Relaxed structures from a DFT study of the reaction (O)2AlCl* + H2O → (O)2Al(OH)* + HCl (co-reactant's ligand exchange; following O-H* + AlCl3 → O-AlCl2* + HCl and then O-H* + O-AlCl2* → (O)2AlCl* + HCl; the grafted Al is bonded to two O and one OH of the surface) on hydroxylated α-Al2O3(0001), with 15.3 bridging OH per nm²

They can include metastable forms and reference structures, such as a clean host or a free molecule. Learned potentials proposed many of the starting structures, and made any amorphous part.

A slab (Al50H20O85), relaxed in r2SCAN+rVV10 with the first 35 atoms held:
155
Lattice="12.5758 0 0 -6.2879 10.891 0 0 0 22.5" pbc="T T F"
Al 0.001 0 6
Al 8.085 1.556 6
Al 3.594 3.112 6
Al -0.897 4.668 6
Al 7.187 6.224 6
Al 2.696 7.78 6
Al -1.796 9.335 6
O 11.002 0.59 6.137
O 1.299 1.069 6.137
O 3.871 1.453 6.137
O 6.511 2.146 6.137
O 9.383 2.625 6.137
O -0.621 3.009 6.137
O 2.019 3.702 6.137
O 4.892 4.181 6.137
O 7.464 4.565 6.137
O -2.472 5.258 6.137
O 0.401 5.737 6.137
O 2.972 6.121 6.137
O 5.612 6.814 6.137
O -4.091 7.293 6.137
O -1.519 7.677 6.137
O 1.121 8.369 6.137
O 3.994 8.848 6.137
O 6.565 9.233 6.137
O -3.37 9.925 6.137
O -0.498 10.404 6.137
O 2.074 10.788 6.137
Al 5.39 1.038 7.002
Al 0.899 2.594 7.002
Al 8.984 4.149 7.002
Al 4.492 5.705 7.002
Al 0.001 7.261 7.002
Al -4.49 8.817 7.002
Al 3.594 10.373 7.002
Al 2.694 0.52 7.282
Al 10.783 2.074 7.282
Al 6.287 3.632 7.278
Al 1.798 5.188 7.282
Al -2.692 6.743 7.281
Al 5.389 8.301 7.282
Al 0.899 9.852 7.28
O 4.275 0.064 8.281
O 6.788 0.558 8.277
O 9.597 0.935 8.279
O -0.214 1.62 8.282
O 2.301 2.112 8.279
O 5.106 2.488 8.28
O 7.867 3.18 8.285
O 10.383 3.672 8.278
O 0.619 4.042 8.278
O 3.38 4.732 8.276
O 5.893 5.229 8.275
O 8.698 5.599 8.281
O -1.114 6.286 8.281
O 1.397 6.785 8.273
O 4.21 7.159 8.28
O 6.968 7.846 8.283
O -3.094 8.337 8.276
O -0.285 8.713 8.276
O 2.477 9.405 8.28
O 4.992 9.897 8.278
O -4.776 10.267 8.282
Al 8.088 1.552 9.142
Al 7.183 6.227 9.141
Al -1.797 9.328 9.146
Al 3.592 3.112 9.159
Al -0.887 4.664 9.153
Al 2.692 7.782 9.16
Al 6.287 10.889 9.161
Al 5.379 1.031 9.602
Al 0.905 2.59 9.617
Al 8.991 4.153 9.606
Al 4.479 5.721 9.605
Al 0.009 7.254 9.613
Al -4.503 8.825 9.615
Al 3.593 10.374 9.615
O 2.953 6.348 10.439
O 8.354 0.133 10.471
O 11.185 0.482 10.47
O 1.118 0.962 10.475
O 3.88 1.673 10.474
O 6.694 2.03 10.458
O 9.2 2.524 10.462
O -0.617 3.229 10.463
O 2.218 3.582 10.465
O 4.721 4.09 10.453
O 7.46 4.802 10.473
O -2.283 5.14 10.468
O 0.221 5.623 10.468
O 5.801 6.695 10.484
O 8.314 7.188 10.456
O -1.517 7.894 10.459
O 1.303 8.264 10.461
O 3.799 8.752 10.463
O 6.556 9.453 10.473
O -3.187 9.809 10.469
O -0.689 10.3 10.468
Al 6.292 3.623 11.31
Al 2.703 0.52 11.397
Al 10.791 2.072 11.39
Al 1.827 5.18 11.406
Al -2.674 6.727 11.383
Al 5.357 8.292 11.438
Al 0.897 9.851 11.37
Al 12.556 0.006 11.738
Al 8.077 1.598 11.711
Al 3.582 3.145 11.748
Al -0.899 4.681 11.726
Al 7.209 6.292 11.7
Al 2.696 7.813 11.743
Al -1.831 9.325 11.713
H 4.903 0.427 12.642
O 6.884 0.52 12.622
O 9.59 1.118 12.578
O -0.422 1.538 12.63
O 2.482 1.989 12.624
O 5.157 2.832 12.605
O 7.662 3.154 12.581
O -2.039 3.557 12.604
H 8.434 3.747 12.598
O 0.635 4.203 12.566
O 3.208 4.685 12.58
O 8.707 5.756 12.565
O -1.309 6.204 12.623
O 1.527 6.688 12.589
H -0.548 6.809 12.629
O 4.209 7.349 12.586
O 6.782 7.78 12.621
O -2.942 8.196 12.605
O -0.277 8.901 12.558
O 2.244 9.356 12.614
O 5.113 9.791 12.596
O -4.758 10.433 12.574
O -2.221 10.835 12.643
H 0.328 2.156 12.65
O 6.04 5.203 12.702
H 7.507 8.426 12.654
H 3.013 9.949 12.655
H 5.564 2.035 12.954
Al 4.369 5.769 13.28
H 7.274 0.211 13.446
H -1.665 3.284 13.444
H 6.476 4.689 13.399
H -2.552 7.924 13.439
H 9.765 1.366 13.485
H 2.853 1.741 13.474
H 0.858 4.378 13.48
H 8.863 6.029 13.469
H 1.741 6.502 13.506
H -0.091 9.091 13.477
H 5.334 9.454 13.466
H -4.607 10.68 13.486
O 4.353 5.662 14.999
H 4.693 6.382 15.527

A slab (Al50H20O85), relaxed in r2SCAN+rVV10 with the first 35 atoms held:
155
Lattice="12.5758 0 0 -6.2879 10.891 0 0 0 22.5" pbc="T T F"
Al 0.001 0 6
Al 8.085 1.556 6
Al 3.594 3.112 6
Al -0.897 4.668 6
Al 7.187 6.224 6
Al 2.696 7.78 6
Al -1.796 9.335 6
O 11.002 0.59 6.137
O 1.299 1.069 6.137
O 3.871 1.453 6.137
O 6.511 2.146 6.137
O 9.383 2.625 6.137
O -0.621 3.009 6.137
O 2.019 3.702 6.137
O 4.892 4.181 6.137
O 7.464 4.565 6.137
O -2.472 5.258 6.137
O 0.401 5.737 6.137
O 2.972 6.121 6.137
O 5.612 6.814 6.137
O -4.091 7.293 6.137
O -1.519 7.677 6.137
O 1.121 8.369 6.137
O 3.994 8.848 6.137
O 6.565 9.233 6.137
O -3.37 9.925 6.137
O -0.498 10.404 6.137
O 2.074 10.788 6.137
Al 5.39 1.038 7.002
Al 0.899 2.594 7.002
Al 8.984 4.149 7.002
Al 4.492 5.705 7.002
Al 0.001 7.261 7.002
Al -4.49 8.817 7.002
Al 3.594 10.373 7.002
Al 2.693 0.52 7.282
Al 10.783 2.074 7.282
Al 6.287 3.632 7.278
Al 1.798 5.188 7.282
Al -2.692 6.743 7.281
Al 5.388 8.301 7.282
Al 0.899 9.852 7.28
O 4.275 0.065 8.281
O 6.787 0.559 8.278
O 9.597 0.935 8.279
O -0.214 1.62 8.283
O 2.301 2.112 8.28
O 5.106 2.488 8.281
O 7.866 3.18 8.285
O 10.383 3.671 8.278
O 0.619 4.042 8.279
O 3.38 4.732 8.277
O 5.893 5.229 8.275
O 8.699 5.598 8.28
O -1.113 6.286 8.281
O 1.397 6.785 8.273
O 4.209 7.159 8.28
O 6.968 7.846 8.282
O -3.093 8.338 8.275
O -0.286 8.713 8.276
O 2.477 9.405 8.28
O 4.991 9.897 8.278
O -4.776 10.267 8.282
Al 8.088 1.552 9.143
Al 7.183 6.227 9.139
Al -1.797 9.328 9.145
Al 3.592 3.112 9.159
Al -0.887 4.664 9.153
Al 2.692 7.782 9.16
Al 6.286 10.889 9.162
Al 5.38 1.032 9.602
Al 0.905 2.59 9.617
Al 8.991 4.153 9.605
Al 4.479 5.721 9.605
Al 0.009 7.254 9.613
Al -4.503 8.826 9.615
Al 3.592 10.373 9.616
O 2.952 6.346 10.44
O 8.353 0.134 10.47
O 11.184 0.481 10.471
O 1.117 0.962 10.476
O 3.882 1.673 10.477
O 6.692 2.032 10.461
O 9.2 2.523 10.462
O -0.617 3.228 10.464
O 2.218 3.581 10.468
O 4.721 4.09 10.455
O 7.461 4.802 10.471
O -2.283 5.14 10.467
O 0.222 5.623 10.469
O 5.801 6.695 10.48
O 8.316 7.188 10.452
O -1.517 7.893 10.459
O 1.304 8.264 10.46
O 3.799 8.751 10.463
O 6.555 9.454 10.472
O -3.186 9.809 10.468
O -0.689 10.3 10.468
Al 6.293 3.627 11.314
Al 2.702 0.519 11.396
Al 10.791 2.071 11.39
Al 1.827 5.18 11.407
Al -2.674 6.727 11.384
Al 5.357 8.291 11.44
Al 0.897 9.85 11.369
Al 12.554 0.004 11.741
Al 8.077 1.599 11.712
Al 3.584 3.144 11.748
Al -0.9 4.68 11.724
Al 7.21 6.296 11.695
Al 2.697 7.813 11.743
Al -1.831 9.324 11.713
H 4.905 0.418 12.649
O 6.881 0.523 12.623
O 9.59 1.116 12.576
O -0.423 1.536 12.632
O 2.485 1.987 12.627
O 5.156 2.83 12.617
O 7.664 3.155 12.582
O -2.041 3.558 12.602
H 8.437 3.747 12.598
O 0.634 4.202 12.569
O 3.209 4.683 12.585
O 8.706 5.758 12.565
O -1.309 6.203 12.623
O 1.527 6.689 12.59
H -0.548 6.809 12.627
O 4.209 7.348 12.589
O 6.782 7.781 12.613
O -2.943 8.196 12.604
O -0.276 8.902 12.557
O 2.242 9.356 12.612
O 5.112 9.788 12.597
O -4.758 10.432 12.572
O -2.222 10.833 12.646
H 0.326 2.155 12.654
O 6.044 5.203 12.694
H 7.505 8.428 12.652
H 3.013 9.948 12.655
H 5.569 2.016 12.919
Al 4.376 5.773 13.281
H 7.267 0.214 13.448
H -1.675 3.285 13.446
H 6.49 4.71 13.399
H -2.561 7.927 13.442
H 9.773 1.346 13.486
H 2.867 1.718 13.466
H 0.838 4.403 13.482
H 8.854 6.035 13.469
H 1.746 6.518 13.509
H -0.083 9.078 13.476
H 5.318 9.447 13.47
H -4.607 10.663 13.488
O 4.426 5.75 15.002
H 4.166 4.962 15.476
